Relaxed structures: R3m GeTe(11-20) on P-3m1 Nd2O3(01-11)

2 cells of GeTe(11-20) on 2 of Nd2O3(01-11), with [1-100] along [1-213]; the film is strained by +4.0% and −2.4% in the plane and −1.7% along its normal. The learned potential PET-MAD placed the film on the substrate, for up to three pairs of terminations. DFT then relaxed up to 6 Å on each side of the interface, with the rest of the substrate held and the rest of the film rigid, and the same atoms of each slab alone.

The interface (22 Ge, 28 Nd, 42 O and 22 Te atoms), relaxed in r2SCAN+rVV10:
114
Lattice="-1.9206 6.8462 0 -7.6823 0 0 0 0 56" pbc="T T F"
O -5.762 5.877 6.746
O -1.921 5.877 6.746
Nd -7.685 4.708 7.387
Nd -3.844 4.708 7.387
O -5.761 2.781 7.782
O -1.92 2.781 7.782
Nd -7.683 1.029 7.908
Nd -3.842 1.029 7.908
O -7.681 6.766 8.62
O -3.84 6.766 8.62
O -7.681 4.23 9.675
O -3.84 4.23 9.675
Nd -5.762 3.062 10.364
Nd -1.921 3.062 10.364
O -7.683 1.26 10.557
O -3.842 1.26 10.557
Nd -7.681 6.3 10.903
Nd -3.84 6.3 10.903
O -5.759 5.154 11.582
O -1.918 5.154 11.582
O -5.762 2.55 12.737
O -1.921 2.55 12.737
Nd -7.682 1.449 13.394
Nd -3.841 1.449 13.394
O -7.682 6.465 13.645
O -3.841 6.465 13.645
Nd -5.762 4.635 13.896
Nd -1.921 4.635 13.896
O -7.682 3.535 14.553
O -3.841 3.535 14.553
O -7.682 0.933 15.644
O -3.841 0.933 15.644
Nd -7.682 6.679 16.301
Nd -3.841 6.679 16.301
O -5.762 4.849 16.552
O -1.921 4.849 16.552
Nd -7.682 3.019 16.804
Nd -3.841 3.019 16.804
O -5.762 1.919 17.461
O -1.921 1.919 17.461
O -7.682 6.163 18.552
O -3.841 6.163 18.552
Nd -5.762 5.063 19.209
Nd -1.921 5.063 19.209
O -7.682 3.233 19.46
O -3.841 3.233 19.46
Nd -5.762 1.403 19.711
Nd -1.921 1.403 19.711
O -7.682 0.302 20.368
O -3.841 0.302 20.368
O -1.926 4.518 21.449
O -5.76 4.485 21.457
Nd -3.813 3.401 22.134
Nd -7.715 3.421 22.153
O -1.908 1.561 22.345
O -5.787 1.651 22.538
Nd -5.74 6.599 22.629
Nd -1.945 6.626 22.629
O -7.685 5.481 23.265
O -3.838 5.469 23.257
O -3.677 2.9 24.414
O -7.87 2.977 24.464
Nd -5.779 1.868 24.96
O -7.631 0.101 25.071
O -3.911 0.057 25.068
Nd -1.917 1.758 25.285
Nd -3.867 5.012 25.469
Nd -7.634 5.085 25.488
O -5.745 3.954 25.892
O -2.038 3.899 26.583
Ge -1.882 4.55 28.313
Te -3.98 6.561 28.308
Te -7.057 2.889 28.542
Ge -4.799 1.239 28.606
Te -3.213 2.906 30.238
Ge -0.891 1.179 30.273
Ge -5.827 4.504 30.396
Te -7.842 6.489 30.454
Te -6.955 2.989 32.503
Ge -2.148 4.509 32.502
Te -4.119 6.367 32.504
Ge -4.894 1.124 32.555
Ge -1.075 1.076 34.525
Te -3.157 2.941 34.525
Ge -5.877 4.499 34.525
Te -7.959 6.364 34.525
Ge -4.917 1.076 36.578
Te -6.998 2.941 36.579
Ge -2.036 4.499 36.578
Te -4.117 6.364 36.579
Ge -1.075 1.076 38.631
Te -3.157 2.941 38.632
Ge -5.877 4.499 38.631
Te -7.959 6.364 38.632
Ge -4.917 1.076 40.684
Te -6.998 2.941 40.685
Ge -2.036 4.499 40.684
Te -4.117 6.364 40.685
Ge -1.075 1.076 42.738
Te -3.157 2.941 42.739
Ge -5.877 4.499 42.738
Te -7.959 6.364 42.739
Ge -4.954 1.127 44.726
Ge -2.073 4.55 44.726
Te -6.932 2.988 44.822
Te -4.051 6.411 44.822
Te -3.095 2.969 46.924
Te -7.896 6.392 46.924
Ge -0.925 1.174 47.122
Ge -5.727 4.597 47.122
Ge -4.795 1.343 48.685
Ge -1.914 4.766 48.685
Te -6.899 2.976 49.001
Te -4.018 6.399 49.001

The strained slab of R3m GeTe(11-20) alone (22 Ge and 22 Te atoms), relaxed in r2SCAN+rVV10:
44
Lattice="-1.9206 6.8462 0 -7.6823 0 0 0 0 34.56" pbc="T T F"
Te -6.902 2.962 6.986
Te -4.022 6.386 6.99
Ge -4.796 1.363 7.266
Ge -1.914 4.785 7.267
Ge -0.911 1.146 8.844
Ge -5.713 4.569 8.84
Te -3.098 2.968 9.012
Te -7.899 6.392 9.011
Te -6.937 2.982 11.105
Te -4.057 6.405 11.105
Ge -4.97 1.124 11.218
Ge -2.088 4.547 11.218
Ge -1.081 1.058 13.177
Te -3.162 2.923 13.178
Ge -5.882 4.481 13.177
Te -7.964 6.346 13.178
Ge -4.922 1.058 15.231
Te -7.003 2.923 15.231
Ge -2.041 4.481 15.231
Te -4.122 6.346 15.231
Ge -1.081 1.058 17.284
Te -3.162 2.923 17.285
Ge -5.882 4.481 17.284
Te -7.964 6.346 17.285
Ge -4.922 1.058 19.337
Te -7.003 2.923 19.338
Ge -2.041 4.481 19.337
Te -4.122 6.346 19.338
Ge -1.081 1.058 21.39
Te -3.162 2.923 21.391
Ge -5.882 4.481 21.39
Te -7.964 6.346 21.391
Ge -4.959 1.109 23.379
Ge -2.078 4.532 23.379
Te -6.937 2.97 23.474
Te -4.056 6.393 23.474
Te -3.1 2.951 25.577
Te -7.902 6.374 25.577
Ge -0.931 1.156 25.775
Ge -5.732 4.579 25.775
Ge -4.8 1.325 27.337
Ge -1.919 4.748 27.337
Te -6.904 2.958 27.654
Te -4.023 6.381 27.654
